Relaxed point defects in TaSb11Li4O32 (Fmmm)

Each is one defect in a periodic cell, named by the atoms that it adds and removes. Nearby atoms may have rearranged, and its site needn't be the most stable one. Unless it was free, the lattice is the bulk crystal's, which may come from another functional.

O in place of one Ta atom (Li8O65Sb22Ta, charge +1), loosely relaxed in r2SCAN:
96
Lattice="6.7075 6.4919 0 -6.7075 6.4919 0 0 0 12.3368" pbc="T T T"
O -1.317 3.213 0
O -0.01 11.684 1.15
Sb -0.004 3.179 1.489
O 0.009 5.124 1.511
O 0.007 7.624 1.506
Sb 0.008 9.517 1.477
O 0.005 1.311 1.649
O -3.34 4.525 1.592
O 3.346 4.531 1.585
Sb -3.355 6.504 1.573
Sb 3.329 6.507 1.591
O -3.303 8.48 1.608
O 3.283 8.477 1.612
O -1.246 9.797 3.031
O 1.246 9.804 3.035
Li -0.007 0.118 3.082
Sb -3.332 3.267 3.081
O -1.284 3.287 3.122
O 1.283 3.289 3.12
Sb 3.333 3.267 3.077
Li -0.01 6.419 3.116
O -4.679 6.486 3.053
O -2.052 6.488 3.077
O 2.035 6.478 3.092
O 4.666 6.494 3.053
Sb -3.367 6.506 4.545
Sb 3.363 6.506 4.548
O -3.393 4.54 4.572
O 3.396 4.537 4.569
O -3.336 8.473 4.559
O 3.325 8.474 4.562
O -0.005 11.752 4.65
O 0.001 1.294 4.68
Sb 0 3.255 4.7
O -0.003 5.217 4.739
O -0.002 7.845 4.71
Sb -0.003 9.799 4.699
Sb 0.003 0.024 6.162
O -1.317 3.239 6.166
O 1.317 3.245 6.167
Li -3.361 3.257 6.164
Li 3.359 3.255 6.164
O -4.633 6.515 6.164
O -2.102 6.511 6.164
Ta -0.004 6.532 6.165
O 2.1 6.505 6.166
O 4.632 6.518 6.163
O -1.319 9.811 6.164
O 1.312 9.815 6.164
Sb 0.001 3.252 7.631
O -0.009 5.215 7.59
O -0.001 7.846 7.62
Sb -0.004 9.799 7.628
O 0 1.291 7.65
O -0.005 11.751 7.675
O -3.386 4.537 7.756
O 3.399 4.538 7.761
Sb -3.366 6.505 7.783
Sb 3.368 6.506 7.778
O -3.334 8.473 7.769
O 3.33 8.473 7.767
Li 0.008 0.106 9.234
Sb -3.336 3.266 9.248
O -1.284 3.27 9.214
O 1.28 3.281 9.214
Li -0.008 6.414 9.214
O -2.049 6.487 9.25
O 2.039 6.478 9.234
Sb 3.33 3.266 9.251
O -4.676 6.486 9.273
O 4.673 6.495 9.276
O -1.246 9.797 9.297
O 1.244 9.807 9.293
O -0.016 1.292 10.702
O -3.335 4.523 10.736
O 3.346 4.531 10.741
Sb 3.329 6.505 10.737
O -3.301 8.478 10.719
O 3.28 8.475 10.716
Sb -0.007 3.17 10.846
O 0.005 5.118 10.818
Sb -3.354 6.503 10.752
O 0.007 7.622 10.822
Sb 0.004 9.516 10.851
O -0.019 11.685 11.179
Li -3.332 3.239 12.333
O 1.311 3.197 12.329
Li 3.324 3.231 12.332
Sb -0.007 6.349 12.333
O -4.489 6.507 12.33
O -1.992 6.47 12.332
O 1.997 6.464 12.331
O 4.468 6.549 12.332
O -1.291 9.656 12.334
O 1.296 9.661 12.33
O -0.156 12.322 12.331

O in place of one Ta atom (Li8O65Sb22Ta, charge -1, atomic moments summing to 1.7 μB), loosely relaxed in r2SCAN:
96
Lattice="6.7075 6.4919 0 -6.7075 6.4919 0 0 0 12.3368" pbc="T T T"
O 0.136 0.751 0.017
O 1.29 3.308 -0.001
O -1.322 3.43 0.003
O 4.475 6.428 0.015
O -1.977 6.507 0.002
Li -3.321 9.74 0.002
O -1.313 9.736 0.028
O -0.18 1.356 1.241
Sb -0.014 3.42 1.47
O 0.028 5.326 1.522
O 0.021 7.819 1.525
Sb 0.016 9.764 1.467
O -3.299 4.496 1.631
O 3.295 4.497 1.625
Sb -3.347 6.467 1.584
Sb 3.351 6.475 1.588
O -3.358 8.444 1.602
O 3.339 8.454 1.609
O 0.109 11.659 1.63
O -1.252 3.195 3.068
O 1.246 3.191 3.057
O -4.674 6.471 3.064
O -2.042 6.496 3.087
Li 0.007 6.55 3.104
O 2.043 6.495 3.092
O 4.665 6.473 3.073
Sb -3.338 9.71 3.085
O -1.281 9.696 3.122
O 1.28 9.713 3.127
Sb 3.341 9.711 3.094
Li -0.021 12.892 3.059
Sb -3.367 6.471 4.537
Sb 3.362 6.469 4.542
O -3.327 4.504 4.579
O 3.328 4.499 4.576
O -3.388 8.44 4.582
O 3.38 8.441 4.589
O 0.001 1.226 4.66
Sb 0.005 3.183 4.699
O 0.001 5.139 4.727
O 0.001 7.762 4.743
Sb -0.008 9.727 4.7
O -0.005 11.69 4.676
O -1.307 3.168 6.169
O 1.314 3.168 6.169
O -4.63 6.46 6.166
O -2.1 6.473 6.165
Ta 0.001 6.451 6.17
O 2.101 6.469 6.17
O 4.631 6.458 6.169
Li -3.357 9.719 6.168
O -1.315 9.739 6.173
O 1.311 9.743 6.164
Li 3.358 9.72 6.167
Sb -0.001 12.952 6.169
Sb 0.004 3.182 7.641
O 0.006 5.139 7.612
O 0.004 7.763 7.592
Sb 0.004 9.729 7.64
O 0.007 1.226 7.676
O 3.387 8.438 7.746
O 0.006 11.691 7.658
O -3.329 4.502 7.755
O 3.322 4.501 7.76
Sb -3.362 6.471 7.793
Sb 3.366 6.47 7.799
O -3.384 8.441 7.753
O -2.027 6.494 9.235
Li 0.018 6.553 9.235
Sb -3.341 9.712 9.25
O -1.284 9.707 9.207
O 1.283 9.693 9.207
Sb 3.332 9.707 9.242
O -1.251 3.192 9.271
O 1.248 3.187 9.285
O -4.655 6.479 9.27
O 2.057 6.499 9.258
O 4.685 6.468 9.257
Li 0.029 12.882 9.279
O -3.29 4.496 10.698
O 3.304 4.494 10.715
Sb -3.324 6.469 10.74
O -3.333 8.448 10.732
O 3.364 8.448 10.728
O -0.089 11.665 10.714
O 0.024 5.325 10.812
Sb 3.384 6.469 10.753
O -0.016 7.831 10.813
Sb -0.019 3.418 10.869
Sb -0.01 9.785 10.868
O -0.171 1.345 11.124
O -4.44 6.407 12.321
O 2.002 6.511 12.33
Sb 0.016 6.6 12.333
O 1.317 9.729 12.317
Li 3.328 9.744 12.333

O in place of one Ta atom (Li8O65Sb22Ta, charge -3), loosely relaxed in r2SCAN:
96
Lattice="6.7075 6.4919 0 -6.7075 6.4919 0 0 0 12.3368" pbc="T T T"
O -0.298 11.978 0.003
O 0.333 11.553 1.245
Sb -0.007 3.138 1.448
O -0.013 5.126 1.526
O -0.045 7.643 1.529
Sb 0.034 9.569 1.462
O -3.379 4.535 1.621
O 3.376 4.546 1.606
Sb -3.41 6.513 1.582
Sb 3.343 6.526 1.585
O -3.316 8.489 1.637
O -0.01 1.33 1.668
O 3.297 8.495 1.662
Li 0 0.09 2.993
Sb -3.333 3.283 3.113
Sb 3.336 3.28 3.094
Li -0.024 6.406 3.077
O -4.68 6.511 3.101
O -2.067 6.484 3.077
O 2.033 6.49 3.091
O 4.658 6.499 3.075
O 1.267 9.748 3.111
O -1.261 9.77 3.084
O -1.306 3.331 3.17
O 1.304 3.329 3.163
Sb -3.363 6.517 4.541
Sb 3.361 6.512 4.537
O 3.39 4.548 4.598
O -3.399 4.551 4.612
O -3.322 8.483 4.586
O 3.332 8.476 4.596
O -0.008 1.289 4.682
Sb 0.001 3.252 4.688
O -0.003 5.222 4.747
O -0.016 7.833 4.724
Sb -0.013 9.79 4.691
O -0.004 11.748 4.664
Sb -0.003 0.03 6.163
O -1.309 3.247 6.163
O 1.311 3.242 6.164
Li -3.359 3.26 6.164
Li 3.35 3.264 6.165
O -4.633 6.534 6.165
O -2.101 6.514 6.166
Ta -0.002 6.527 6.165
O 2.095 6.513 6.163
O 4.626 6.519 6.163
O -1.32 9.806 6.165
O 1.296 9.796 6.166
O -0.009 1.29 7.645
Sb 0.001 3.253 7.639
O -0.002 5.222 7.582
O -0.017 7.834 7.606
Sb -0.013 9.791 7.639
O 3.388 4.548 7.73
O -3.401 4.551 7.717
O -3.321 8.483 7.743
O 3.332 8.476 7.733
O -0.006 11.75 7.662
Sb -3.364 6.517 7.79
Sb 3.36 6.512 7.79
Sb -3.333 3.284 9.215
O -1.307 3.333 9.158
O 1.303 3.328 9.165
Sb 3.335 3.281 9.234
O -4.684 6.513 9.228
O 2.032 6.491 9.236
O -1.262 9.773 9.247
O 1.265 9.75 9.22
Li -0.007 0.112 9.315
Li -0.026 6.409 9.253
O -2.07 6.483 9.254
O 4.655 6.496 9.252
O -0.014 1.331 10.657
O -3.382 4.536 10.708
O 3.373 4.546 10.721
Sb -3.414 6.513 10.748
Sb 3.341 6.526 10.744
O -3.317 8.49 10.692
O 3.297 8.495 10.666
O -0.012 5.127 10.802
O -0.044 7.645 10.802
Sb -0.008 3.139 10.88
Sb 0.034 9.572 10.871
O 0.333 11.556 11.1
Li -3.328 3.229 12.333
Li 3.316 3.245 12.332
O -1.34 3.295 12.332
O 1.325 3.292 12.332
Sb -0.033 6.35 12.333
O -2.036 6.465 12.332
O 1.97 6.462 12.333
O -4.516 6.582 12.334
O 4.424 6.659 12.332
O 1.344 9.427 12.335
O -1.29 9.602 12.335

O in place of one Ta atom (Li8O65Sb22Ta, charge -5), loosely relaxed in r2SCAN:
96
Lattice="6.7075 6.4919 0 -6.7075 6.4919 0 0 0 12.3368" pbc="T T T"
O -1.307 3.289 0.036
O 1.325 3.331 0.034
O -4.538 6.472 0.007
O -0.137 0.831 0.549
Sb -0.007 9.774 1.441
Sb 0.009 3.362 1.483
O -0.015 5.291 1.521
O -0.001 7.798 1.505
O -3.321 4.496 1.63
O 3.339 4.496 1.638
Sb -3.395 6.47 1.571
Sb 3.386 6.469 1.574
O -3.372 8.445 1.634
O 3.368 8.447 1.628
O -0.032 11.569 1.735
O 0.158 1.4 1.76
Li 0.006 12.846 3.042
O -1.288 3.285 3.149
O -4.66 6.446 3.1
O -2.055 6.493 3.075
Li -0.005 6.549 3.068
O 2.055 6.482 3.078
O 4.672 6.486 3.084
Sb -3.342 9.715 3.114
Sb 3.345 9.715 3.108
O 1.292 3.305 3.158
O -1.316 9.61 3.176
O 1.317 9.629 3.168
Sb -3.353 6.473 4.543
Sb 3.368 6.479 4.532
O -3.342 4.51 4.602
O 3.371 4.519 4.601
O -3.404 8.434 4.609
O 3.388 8.437 4.607
O 0.014 1.256 4.678
Sb 0.001 3.217 4.713
O -0.009 5.179 4.72
O 0.01 7.768 4.727
Sb 0.002 9.733 4.681
O -0.005 11.695 4.687
O -1.309 3.204 6.176
O 1.31 3.227 6.177
O -4.629 6.462 6.159
O -2.085 6.484 6.157
Ta 0.007 6.474 6.162
O 2.092 6.475 6.154
O 4.636 6.482 6.152
Li -3.351 9.725 6.164
O -1.305 9.73 6.158
O 1.308 9.745 6.16
Li 3.354 9.722 6.164
Sb 0.005 12.969 6.168
O 0.009 1.253 7.643
O -0.02 5.183 7.584
O 0.004 7.772 7.584
Sb 0 9.739 7.641
O -0.011 11.697 7.645
Sb 0 3.213 7.66
O -3.356 4.514 7.709
O 3.392 4.523 7.706
O -3.386 8.436 7.713
O 3.375 8.441 7.716
Sb -3.348 6.475 7.784
Sb 3.36 6.48 7.778
O -1.308 3.344 9.175
O 1.317 3.395 9.151
O -4.675 6.446 9.199
O 2.056 6.478 9.243
O 4.668 6.483 9.214
O -1.31 9.629 9.156
O 1.31 9.643 9.156
Sb -3.354 9.727 9.205
Sb 3.353 9.73 9.213
O -2.066 6.488 9.262
Li -0.009 6.48 9.258
Li -0.01 12.943 9.361
O 0.12 1.423 10.513
O -3.357 4.503 10.7
O 3.356 4.5 10.689
Sb -3.448 6.48 10.742
Sb 3.407 6.475 10.735
O -3.388 8.454 10.687
O 3.371 8.454 10.692
O -0.009 11.612 10.657
O -0.012 5.195 10.845
O 0.004 7.801 10.791
Sb 0.015 3.205 10.877
Sb -0.004 9.8 10.868
O -2.033 6.496 12.321
Sb -0.012 6.546 12.305
O 2.01 6.488 12.328
O 4.507 6.461 12.329
O -1.337 9.641 12.322
Li -3.34 9.722 12.326
O 1.328 9.657 12.327
Li 3.336 9.719 12.328

O in place of one Ta atom (Li8O65Sb22Ta, charge -2, atomic moments summing to 0.8 μB), loosely relaxed in r2SCAN:
96
Lattice="6.7075 6.4919 0 -6.7075 6.4919 0 0 0 12.3368" pbc="T T T"
O -1.344 3.532 0.001
O 4.5 6.407 0.009
O -1.962 6.515 0.006
O 2.026 6.499 0
Sb 0.033 6.563 0.006
Li -3.334 9.732 0.003
O -1.32 9.686 0.006
O -0.333 1.396 1.224
Sb -0.032 3.375 1.461
O 0.042 5.304 1.542
O 0.039 7.821 1.516
Sb 0.008 9.782 1.461
O 3.324 4.489 1.635
Sb -3.344 6.453 1.587
Sb 3.391 6.468 1.59
O -3.366 8.432 1.607
O 3.343 8.446 1.618
O 0.035 11.638 1.63
O -3.303 4.484 1.655
Li -0.007 12.895 3.006
O -1.268 3.216 3.107
O 1.258 3.201 3.085
O -4.669 6.474 3.069
O -2.038 6.49 3.093
Li 0.021 6.547 3.093
O 2.058 6.486 3.085
O 4.675 6.476 3.097
Sb -3.346 9.7 3.093
O -1.291 9.661 3.139
O 1.287 9.691 3.143
Sb 3.341 9.7 3.109
Sb -3.369 6.466 4.538
Sb 3.361 6.461 4.544
O -3.341 4.503 4.594
O 3.334 4.494 4.586
O -3.387 8.431 4.594
O 3.374 8.432 4.606
O 0.003 1.228 4.667
Sb 0.008 3.188 4.694
O 0.008 5.148 4.733
O 0.005 7.765 4.746
Sb -0.007 9.73 4.695
O -0.002 11.693 4.678
O -1.303 3.177 6.167
O 1.317 3.174 6.168
O -4.632 6.463 6.17
O -2.101 6.471 6.169
Ta -0.002 6.456 6.168
O 2.1 6.464 6.172
O 4.631 6.454 6.172
Li -3.354 9.714 6.17
O -1.313 9.743 6.174
O 1.309 9.745 6.166
Li 3.357 9.719 6.169
Sb -0.001 12.953 6.169
Sb 0.008 3.192 7.639
O 0.011 5.149 7.603
O 0.004 7.767 7.597
Sb 0.004 9.731 7.639
O 0.007 1.231 7.67
O -3.347 4.503 7.744
O -3.374 8.436 7.749
O 3.375 8.431 7.736
O 0.006 11.696 7.668
O 3.336 4.495 7.754
Sb -3.366 6.468 7.796
Sb 3.365 6.462 7.797
O -1.268 3.224 9.224
O -2.027 6.49 9.234
Li 0.029 6.542 9.241
O 4.688 6.468 9.245
Sb -3.355 9.708 9.249
O -1.282 9.7 9.212
O 1.282 9.694 9.205
Sb 3.342 9.702 9.23
O 1.258 3.205 9.251
O -4.656 6.48 9.276
O 2.068 6.487 9.26
Li 0.022 12.933 9.325
O -3.295 4.489 10.679
O 3.328 4.492 10.708
Sb -3.316 6.459 10.747
O -3.348 8.439 10.73
O 3.355 8.446 10.718
O -0.1 11.647 10.708
O 0.038 5.308 10.797
Sb 3.402 6.47 10.758
O 0.016 7.801 10.816
Sb -0.037 3.383 10.873
Sb -0.006 9.745 10.878
O -0.345 1.408 11.085
O 0.282 0.972 12.319
Li -3.366 3.259 12.335
O 1.289 3.354 12.332
O -4.413 6.326 12.324
O 1.322 9.734 12.309

O in place of one Ta atom (Li8O65Sb22Ta, charge -4, atomic moments summing to 0.9 μB), loosely relaxed in r2SCAN:
96
Lattice="6.7075 6.4919 0 -6.7075 6.4919 0 0 0 12.3368" pbc="T T T"
O 1.327 3.326 0.049
O -4.524 6.461 0.012
O -1.303 3.286 0.052
O -0.133 0.854 0.549
Sb -0.002 9.779 1.437
Sb 0.014 3.388 1.487
O -0.014 5.31 1.523
O 0 7.8 1.501
O -3.315 4.492 1.633
O 3.324 4.492 1.642
Sb -3.383 6.466 1.578
Sb 3.366 6.463 1.578
O -3.378 8.444 1.638
O 3.369 8.442 1.626
O -0.01 11.575 1.724
O 0.144 1.39 1.753
O -1.278 3.269 3.136
O 1.287 3.297 3.149
O -4.657 6.446 3.099
O -2.052 6.493 3.08
O 2.049 6.483 3.084
O 4.667 6.481 3.078
Li -0.005 6.557 3.073
Sb -3.336 9.713 3.115
Sb 3.342 9.712 3.107
Li 0.009 12.833 3.059
O -1.311 9.619 3.173
O 1.316 9.629 3.17
Sb -3.354 6.471 4.544
Sb 3.37 6.476 4.534
O -3.333 4.507 4.597
O 3.364 4.514 4.598
O -3.403 8.434 4.607
O 3.395 8.436 4.603
O 0.011 1.248 4.672
Sb 0 3.212 4.713
O -0.01 5.171 4.722
O 0.007 7.769 4.727
Sb 0.003 9.732 4.685
O -0.005 11.696 4.691
O -1.309 3.198 6.173
O 1.309 3.218 6.173
O -4.626 6.462 6.157
O -2.094 6.486 6.158
Ta 0.006 6.473 6.161
O 2.102 6.475 6.153
O 4.634 6.481 6.153
Li -3.351 9.723 6.164
O -1.306 9.732 6.157
O 1.31 9.745 6.159
Li 3.356 9.721 6.164
Sb 0.005 12.968 6.169
O 0.008 1.252 7.638
O -0.018 5.179 7.577
O 0.005 7.774 7.579
Sb 0 9.741 7.637
O -0.009 11.7 7.641
Sb 0 3.212 7.658
O -3.353 4.514 7.71
O 3.39 4.521 7.706
O -3.389 8.437 7.715
O 3.377 8.44 7.718
Sb -3.35 6.475 7.784
Sb 3.361 6.48 7.78
O 1.316 3.402 9.148
O -1.307 3.346 9.173
O -4.674 6.444 9.202
O 2.054 6.482 9.243
O 4.667 6.48 9.218
O -1.311 9.633 9.153
O 1.309 9.646 9.155
Sb -3.355 9.728 9.203
Sb 3.354 9.729 9.212
O -2.067 6.491 9.262
Li -0.011 6.48 9.255
Li -0.009 12.953 9.367
O 0.112 1.434 10.512
O -3.351 4.502 10.7
O 3.348 4.5 10.688
Sb -3.443 6.48 10.74
Sb 3.401 6.475 10.731
O -3.394 8.457 10.686
O 3.378 8.454 10.694
O -0.012 11.616 10.658
O 0.002 7.8 10.789
Sb 0.017 3.212 10.88
O -0.012 5.2 10.853
Sb -0.004 9.804 10.866
O 4.484 6.432 12.334
O -2.033 6.5 12.322
O 2.009 6.492 12.323
Sb -0.013 6.557 12.302
O -1.335 9.644 12.323
Li -3.336 9.722 12.327
O 1.329 9.655 12.322
Li 3.335 9.721 12.328

O in place of one Sb atom (Li8O65Sb21Ta2, charge +1), loosely relaxed in r2SCAN:
96
Lattice="6.7075 6.4919 0 -6.7075 6.4919 0 0 0 12.3368" pbc="T T T"
O 1.319 3.297 0.029
O -4.588 6.54 0.044
O -2.101 6.548 0.033
Ta 6.648 6.517 0.005
O -1.329 9.706 0.023
O 1.297 9.697 0.012
O -0.004 1.323 1.446
O 3.34 4.555 1.433
O 0.048 11.699 1.416
Sb -0.021 3.286 1.493
O -0.072 5.249 1.477
O 0.004 7.761 1.498
Sb -0.009 9.733 1.506
O -3.348 4.379 1.574
Sb -3.348 6.275 1.594
Sb 3.322 6.42 1.596
O 3.351 8.365 1.569
O -3.365 8.431 1.911
O -1.366 3.216 3.079
O 1.116 3.33 3.087
O -4.65 6.415 3.075
O -2.062 6.42 3.087
O 4.665 6.444 3.064
Li 0.011 6.49 3.098
O 2.03 6.459 3.104
Li 6.682 6.485 3.066
O -3.511 9.069 3.078
Sb 3.341 9.595 3.081
O 1.356 9.717 3.083
O -1.147 9.768 3.078
O -3.371 8.43 4.245
O -3.352 4.379 4.588
Sb -3.358 6.274 4.567
Sb 3.367 6.424 4.571
O 3.361 8.367 4.595
O -0.003 1.276 4.66
Sb -0.033 3.245 4.67
O 3.355 4.545 4.732
O -0.082 5.205 4.749
O 0.008 7.81 4.728
Sb -0.015 9.778 4.656
O 0.042 11.745 4.682
O 1.311 3.221 6.134
O -4.617 6.538 6.124
O -2.131 6.55 6.124
O -1.339 9.78 6.137
Sb -0.016 0.026 6.164
O -1.319 3.197 6.17
Li 3.339 3.348 6.188
Ta 0.047 6.518 6.162
O 2.08 6.537 6.208
O 4.644 6.54 6.205
Li 3.339 9.673 6.188
O 1.29 9.777 6.155
Sb 0.002 3.248 7.632
O -0.028 5.198 7.605
O -0.061 7.826 7.61
Sb -0.022 9.779 7.627
O 0.043 1.287 7.666
O -3.359 4.564 7.748
O 0.005 11.738 7.658
O 3.356 4.557 7.775
Sb -3.36 6.533 7.781
Sb 3.367 6.524 7.788
O -3.364 8.494 7.753
O 3.349 8.493 7.775
Sb -3.362 3.293 9.249
O 1.27 3.281 9.248
O -2.048 6.529 9.249
Li -0.016 6.51 9.232
O 2.03 6.525 9.235
O 1.257 9.759 9.246
Li 0.004 0.018 9.269
O -1.268 3.262 9.255
Sb 3.352 3.275 9.253
O -4.676 6.524 9.252
O 4.669 6.53 9.267
O -1.28 9.769 9.255
O 3.344 4.558 10.728
Sb -3.365 6.533 10.719
Sb 3.331 6.526 10.715
O 3.336 8.495 10.724
O -3.36 4.564 10.752
O -0.022 5.246 10.84
O -0.043 7.777 10.832
O -3.365 8.496 10.753
O 0.054 1.335 10.894
Sb 0.01 3.286 10.87
Sb -0.009 9.737 10.874
O 0.014 11.691 10.903
O -1.314 3.276 12.33
Li 3.36 3.356 12.315
Sb 0.005 6.518 12.333
O 2.053 6.534 12.296
O 4.617 6.546 12.294
Li 3.342 9.673 12.312

O in place of one Sb atom (Li8O65Sb21Ta2, charge -1), loosely relaxed in r2SCAN:
96
Lattice="6.7075 6.4919 0 -6.7075 6.4919 0 0 0 12.3368" pbc="T T T"
O -4.588 6.484 0.011
O 4.589 6.484 0.012
O -1.294 9.625 0.005
O 1.294 9.625 0.005
Ta 0.001 0.065 0.126
O -1.15 3.434 0.116
O 1.156 3.433 0.11
Li -3.201 9.738 0.065
Li 3.197 9.738 0.064
O 0.002 3.706 0.965
O 0.001 1.225 1.444
O 0.002 5.155 1.352
O 0.001 11.61 1.449
O 0.001 7.658 1.484
Sb 0.001 9.672 1.499
O -3.393 4.521 1.601
O 3.393 4.521 1.601
Sb -3.339 6.487 1.631
Sb 3.339 6.487 1.633
O -3.3 8.45 1.6
O 3.301 8.45 1.599
Li 0.001 0.041 3.067
Sb -3.272 3.234 3.115
Sb 3.273 3.235 3.115
O -2.022 6.43 3.097
O 2.022 6.43 3.097
O -4.658 6.526 3.084
O 4.66 6.526 3.083
O -1.271 9.691 3.085
O 1.272 9.69 3.085
O -1.352 3.264 3.185
O 1.354 3.264 3.186
Li 0 6.456 3.166
Sb 0 3.195 4.561
O -3.457 4.529 4.6
O 3.459 4.529 4.601
Sb -3.359 6.478 4.563
Sb 3.36 6.478 4.56
O -3.261 8.427 4.599
O 3.263 8.427 4.6
O 0 1.221 4.683
O 0 7.792 4.743
Sb 0 9.751 4.69
O 0 11.703 4.677
O 0 5.19 4.759
O -1.312 3.2 6.109
O 1.313 3.199 6.109
O -4.627 6.493 6.195
O -2.098 6.469 6.194
Ta 0.001 6.469 6.158
O 2.1 6.469 6.193
O 4.628 6.493 6.194
Li -3.357 9.727 6.16
Li 3.358 9.727 6.16
O -1.309 9.762 6.176
O 1.311 9.762 6.175
Sb 0.001 12.973 6.172
Sb 0 3.216 7.532
O 0.001 5.171 7.623
O 0.001 7.791 7.623
Sb 0.001 9.742 7.632
O 0.001 1.26 7.676
O 0.001 11.708 7.675
O -3.342 4.518 7.781
O 3.342 4.518 7.781
Sb -3.363 6.485 7.791
Sb 3.363 6.485 7.792
O -3.363 8.453 7.78
O 3.363 8.452 7.78
O -1.277 3.249 9.209
O 1.278 3.249 9.209
Li 0 6.505 9.175
O -1.281 9.731 9.25
O -4.675 6.462 9.267
O -2.054 6.514 9.269
O 2.055 6.513 9.27
O 4.677 6.463 9.266
Sb -3.342 9.731 9.258
O 1.282 9.731 9.25
Sb 3.343 9.73 9.258
Li 0.001 12.953 9.295
Sb 0 3.262 10.737
Sb -3.374 6.485 10.734
Sb 3.376 6.485 10.733
O 0 7.801 10.74
O -3.303 4.504 10.766
O 3.306 4.504 10.766
O -0.001 5.22 10.787
O -3.441 8.468 10.767
O 3.442 8.469 10.768
O -0.001 1.359 10.906
Sb 0 9.785 10.866
O -0.001 11.679 10.86
Sb 0.001 6.57 12.21
O -2.059 6.491 12.306
O 2.062 6.491 12.306

O in place of one Sb atom (Li8O65Sb21Ta2, charge -3), loosely relaxed in r2SCAN:
96
Lattice="6.7075 6.4919 0 -6.7075 6.4919 0 0 0 12.3368" pbc="T T T"
O -1.31 3.491 0.022
O 4.596 6.492 0.026
O -1.3 9.647 0.006
Li -3.299 9.722 0.002
O 1.31 9.66 0.008
Ta 0.022 0.102 0.101
Li 3.291 9.745 0.063
O -0.415 3.817 1.106
O -0.016 1.238 1.442
O -0.365 5.225 1.372
O 0.016 7.702 1.486
Sb -0.005 9.696 1.486
O -0.003 11.627 1.463
O -3.393 4.521 1.629
O 3.421 4.52 1.62
Sb -3.329 6.487 1.619
Sb 3.345 6.479 1.626
O -3.277 8.444 1.621
O 3.289 8.446 1.625
Li -0.007 0.05 3.051
Sb -3.301 3.229 3.138
Sb 3.247 3.233 3.107
O -2.041 6.442 3.121
Li -0.025 6.421 3.119
O 2.013 6.406 3.086
O -4.667 6.528 3.07
O 4.649 6.538 3.101
O -1.277 9.694 3.099
O 1.268 9.705 3.096
O 1.331 3.266 3.219
O -1.404 3.2 3.323
Sb 0.003 3.189 4.622
O -3.483 4.536 4.616
O 3.45 4.525 4.605
Sb -3.383 6.484 4.558
Sb 3.337 6.471 4.561
O -3.286 8.433 4.608
O 3.2 8.414 4.618
O 0.023 1.214 4.7
O 0.002 7.783 4.739
Sb -0.009 9.741 4.689
O -0.006 11.699 4.684
O -0.007 5.182 4.761
O -1.304 3.187 6.173
O 1.304 3.201 6.157
O -4.631 6.49 6.194
O -2.102 6.464 6.179
Ta -0.012 6.46 6.167
O 2.092 6.454 6.193
O 4.622 6.5 6.182
Li -3.356 9.726 6.164
Li 3.36 9.725 6.174
O -1.296 9.751 6.186
O 1.314 9.76 6.166
Sb -0.007 12.966 6.182
Sb 0.004 3.207 7.618
O 0.001 5.177 7.618
O 0.025 7.782 7.619
Sb 0.03 9.735 7.644
O 0.009 1.24 7.677
O 0.014 11.702 7.673
O -3.367 4.516 7.77
O 3.382 4.524 7.754
Sb -3.359 6.484 7.785
Sb 3.361 6.487 7.789
O -3.322 8.447 7.751
O 3.33 8.454 7.772
O 1.305 3.237 9.178
O -2.036 6.433 9.228
Li 0.004 6.482 9.211
O 4.689 6.547 9.228
Sb -3.347 9.733 9.241
O -1.247 9.719 9.212
O 1.312 9.725 9.246
Sb -3.3 3.24 9.262
O -1.241 3.249 9.256
O -4.666 6.511 9.263
O 2.067 6.465 9.277
Li -0.003 12.974 9.314
O -3.361 4.517 10.749
O 3.554 4.541 10.685
Sb -3.344 6.487 10.718
Sb 3.412 6.486 10.729
O -3.208 8.433 10.677
O -0.035 5.253 10.79
O 0.015 7.805 10.774
O 3.401 8.461 10.765
O -0.096 1.306 10.889
Sb 0.14 3.261 10.939
Sb 0.003 9.78 10.865
O 0.002 11.672 10.851
O 1.614 3.286 12
Sb 0.007 6.535 12.24
O -4.585 6.493 12.335
O -2.092 6.54 12.298
O 2.088 6.471 12.317
